Relaxed structures: P63/mmc BaNiO3(10-10) on Fm-3m K2SiF6(111)

2 cells of BaNiO3(10-10) on 2 of K2SiF6(111), with [1-210] along [10-1]; the film is strained by +1.6% and −0.5% in the plane and +0.1% along its normal. The learned potential PET-MAD placed the film on the substrate, for up to three pairs of terminations. DFT then relaxed up to 6 Å on each side of the interface, with the rest of the substrate held and the rest of the film rigid, and the same atoms of each slab alone.

The interface (20 Ba, 48 F, 16 K, 20 Ni, 60 O and 8 Si atoms), relaxed in r2SCAN+rVV10:
172
Lattice="5.5895 0 0 0 9.6813 0 0 0 56" pbc="T T F"
K 5.587 3.221 7.568
K 2.792 8.062 7.568
F 1.202 0.691 7.671
F 4.378 0.693 7.673
F 2.79 3.443 7.672
F 1.584 5.533 7.673
F 3.996 5.531 7.671
F 5.584 8.284 7.672
Si 2.791 4.837 8.628
Si 5.585 9.677 8.628
F 5.586 1.377 9.621
F 1.594 4.147 9.622
F 3.986 4.145 9.621
F 2.791 6.218 9.621
F 1.191 8.986 9.621
F 4.389 8.987 9.622
K 2.792 1.609 9.836
K 5.587 6.449 9.836
K 0 0 12.129
K 2.795 4.841 12.129
F 2.795 0.226 12.289
F 1.593 2.307 12.289
F 3.996 2.307 12.289
F 0 5.067 12.289
F 1.201 7.148 12.289
F 4.388 7.148 12.289
Si 2.795 1.614 13.27
Si 0 6.454 13.27
F 1.593 0.92 14.251
F 3.996 0.92 14.251
F 2.795 3.001 14.251
F 1.201 5.761 14.251
F 4.388 5.761 14.251
F 0 7.841 14.251
K 0 3.227 14.411
K 2.795 8.068 14.411
K 2.795 1.614 16.693
K 0 6.454 16.693
F 0 1.84 16.853
F 1.201 3.921 16.853
F 4.388 3.921 16.853
F 2.795 6.681 16.853
F 1.593 8.761 16.853
F 3.996 8.761 16.853
Si 0 3.227 17.834
Si 2.795 8.068 17.834
F 1.201 2.534 18.815
F 4.388 2.534 18.815
F 0 4.614 18.815
F 1.593 7.374 18.815
F 3.996 7.374 18.815
F 2.795 9.455 18.815
K 0 0 18.975
K 2.795 4.841 18.975
K 5.588 3.253 21.283
K 2.794 8.033 21.253
F 1.199 0.63 21.416
F 4.391 0.631 21.415
F 2.793 3.532 21.414
F 0 8.245 21.486
F 1.595 5.603 21.566
F 3.992 5.603 21.568
Si 5.589 9.631 22.434
Si 2.792 4.869 22.479
F 5.589 1.361 23.339
K 2.795 1.585 23.331
F 1.602 4.081 23.41
F 3.98 4.081 23.413
F 1.237 8.967 23.4
F 4.35 8.968 23.398
F 2.79 6.161 23.595
K 5.584 6.355 24.217
Ba 2.787 8.668 25.937
O 5.582 3.84 26.028
Ba 2.787 3.99 26.015
O 5.582 8.602 26.018
O 1.249 1.382 26.699
O 4.324 1.382 26.699
O 1.246 6.228 26.726
O 4.329 6.228 26.725
Ni 5.582 0.179 27.39
Ni 5.582 2.588 27.395
Ni 5.582 5.021 27.443
Ni 5.582 7.432 27.437
O 1.236 8.646 28.136
O 4.338 8.646 28.136
O 1.226 3.801 28.155
O 4.348 3.801 28.155
O 5.581 1.373 28.832
O 5.582 6.228 28.891
Ba 2.787 1.495 29.057
Ba 2.787 6.37 29.106
Ba 5.582 3.954 30.668
Ba 5.582 8.808 30.663
O 2.786 4.015 30.87
O 2.786 8.855 30.87
O 1.548 1.589 31.584
O 4.025 1.601 31.585
O 1.548 6.429 31.584
O 4.025 6.441 31.585
Ni 2.788 0.385 32.306
Ni 2.787 2.805 32.306
Ni 2.788 5.226 32.306
Ni 2.787 7.646 32.306
O 1.55 4.01 33.027
O 4.025 4.022 33.025
O 1.55 8.851 33.027
O 4.025 8.863 33.025
O 2.787 1.597 33.743
O 2.787 6.437 33.743
Ba 5.582 1.595 33.928
Ba 5.582 6.435 33.928
Ba 2.788 4.016 35.551
Ba 2.788 8.857 35.551
O 5.58 4.015 35.736
O 5.58 8.855 35.736
O 4.343 1.589 36.45
O 4.343 6.429 36.45
O 1.23 1.601 36.452
O 1.23 6.441 36.452
Ni 5.582 0.385 37.172
Ni 5.582 2.805 37.172
Ni 5.582 5.226 37.172
Ni 5.582 7.646 37.172
O 1.23 4.022 37.891
O 4.345 4.01 37.893
O 1.23 8.863 37.891
O 4.345 8.851 37.893
O 5.582 1.597 38.609
O 5.582 6.437 38.609
Ba 2.788 1.595 38.794
Ba 2.788 6.435 38.794
Ba 5.582 4.016 40.417
Ba 5.582 8.857 40.417
O 2.786 4.015 40.602
O 2.786 8.855 40.602
O 1.548 1.589 41.316
O 4.025 1.601 41.318
O 1.548 6.429 41.316
O 4.025 6.441 41.318
Ni 2.788 0.385 42.038
Ni 2.787 2.805 42.038
Ni 2.788 5.226 42.038
Ni 2.787 7.646 42.038
O 1.55 4.01 42.759
O 4.025 4.022 42.758
O 1.55 8.851 42.759
O 4.025 8.863 42.758
O 2.787 1.597 43.475
O 2.787 6.437 43.475
Ba 5.582 1.595 43.66
Ba 5.582 6.435 43.66
Ba 2.788 4.011 45.259
Ba 2.788 8.852 45.259
O 5.584 4.012 45.504
O 5.584 8.853 45.504
O 1.244 1.592 46.233
O 4.332 1.59 46.23
O 1.244 6.432 46.233
O 4.332 6.431 46.23
Ni 5.583 0.375 46.963
Ni 5.584 2.809 46.962
Ni 5.583 5.216 46.963
Ni 5.584 7.65 46.962
O 1.26 4.013 47.638
O 4.319 4.012 47.639
O 1.26 8.854 47.638
O 4.319 8.853 47.639
Ba 2.792 1.589 48.363
O 5.584 1.592 48.367
Ba 2.792 6.43 48.363
O 5.584 6.433 48.367

The strained slab of P63/mmc BaNiO3(10-10) alone (20 Ba, 20 Ni and 60 O atoms), relaxed in r2SCAN+rVV10:
100
Lattice="5.5895 0 0 0 9.6813 0 0 0 35.84" pbc="T T F"
O 5.58 3.8 6.75
Ba 2.786 3.908 6.757
O 5.58 8.64 6.752
Ba 2.785 8.737 6.758
O 1.248 1.374 7.465
O 4.322 1.374 7.465
O 1.248 6.216 7.465
O 4.321 6.216 7.465
Ni 5.58 2.581 8.148
Ni 5.58 7.421 8.149
Ni 5.58 0.175 8.152
Ni 5.58 5.015 8.152
O 1.235 3.796 8.877
O 4.335 3.796 8.877
O 1.235 8.636 8.878
O 4.335 8.636 8.878
O 5.58 1.376 9.602
O 5.58 6.216 9.602
Ba 2.785 1.496 9.838
Ba 2.785 6.339 9.841
Ba 5.58 3.933 11.411
Ba 5.58 8.778 11.412
O 2.783 3.979 11.623
O 2.783 8.82 11.623
O 1.546 1.553 12.337
O 4.022 1.565 12.339
O 1.546 6.394 12.337
O 4.022 6.406 12.339
Ni 2.785 0.35 13.06
Ni 2.785 2.77 13.059
Ni 2.785 5.191 13.06
Ni 2.785 7.61 13.059
O 1.548 3.975 13.78
O 4.023 3.987 13.779
O 1.548 8.815 13.78
O 4.023 8.828 13.779
O 2.785 1.561 14.496
O 2.785 6.402 14.496
Ba 5.58 1.559 14.682
Ba 5.58 6.4 14.682
Ba 2.785 3.981 16.304
Ba 2.785 8.821 16.304
O 5.578 3.979 16.49
O 5.578 8.82 16.49
O 1.228 1.565 17.205
O 4.341 1.553 17.203
O 1.228 6.406 17.205
O 4.341 6.394 17.203
Ni 5.58 0.35 17.926
Ni 5.58 2.77 17.925
Ni 5.58 5.191 17.926
Ni 5.58 7.61 17.925
O 1.228 3.987 18.645
O 4.343 3.975 18.647
O 1.228 8.828 18.645
O 4.343 8.815 18.647
O 5.58 1.561 19.362
O 5.58 6.402 19.362
Ba 2.785 1.559 19.548
Ba 2.785 6.4 19.548
Ba 5.58 3.981 21.171
Ba 5.58 8.821 21.171
O 2.783 3.979 21.356
O 2.783 8.82 21.356
O 1.546 1.553 22.07
O 4.022 1.565 22.071
O 1.546 6.394 22.07
O 4.022 6.406 22.071
Ni 2.785 0.35 22.792
Ni 2.785 2.77 22.792
Ni 2.785 5.191 22.792
Ni 2.785 7.61 22.792
O 1.548 3.975 23.513
O 4.023 3.987 23.511
O 1.548 8.815 23.513
O 4.023 8.828 23.511
O 2.785 1.561 24.229
O 2.785 6.402 24.229
Ba 5.58 1.559 24.414
Ba 5.58 6.4 24.414
Ba 2.786 3.976 26.012
Ba 2.786 8.816 26.012
O 5.582 3.977 26.258
O 5.582 8.817 26.258
O 1.242 1.556 26.987
O 4.33 1.555 26.984
O 1.242 6.397 26.987
O 4.33 6.395 26.984
Ni 5.581 0.34 27.716
Ni 5.582 2.773 27.716
Ni 5.581 5.18 27.716
Ni 5.582 7.614 27.716
O 1.258 3.978 28.392
O 4.316 3.977 28.393
O 1.258 8.818 28.392
O 4.316 8.817 28.393
Ba 2.789 1.554 29.117
O 5.581 1.557 29.121
Ba 2.789 6.394 29.117
O 5.581 6.397 29.121
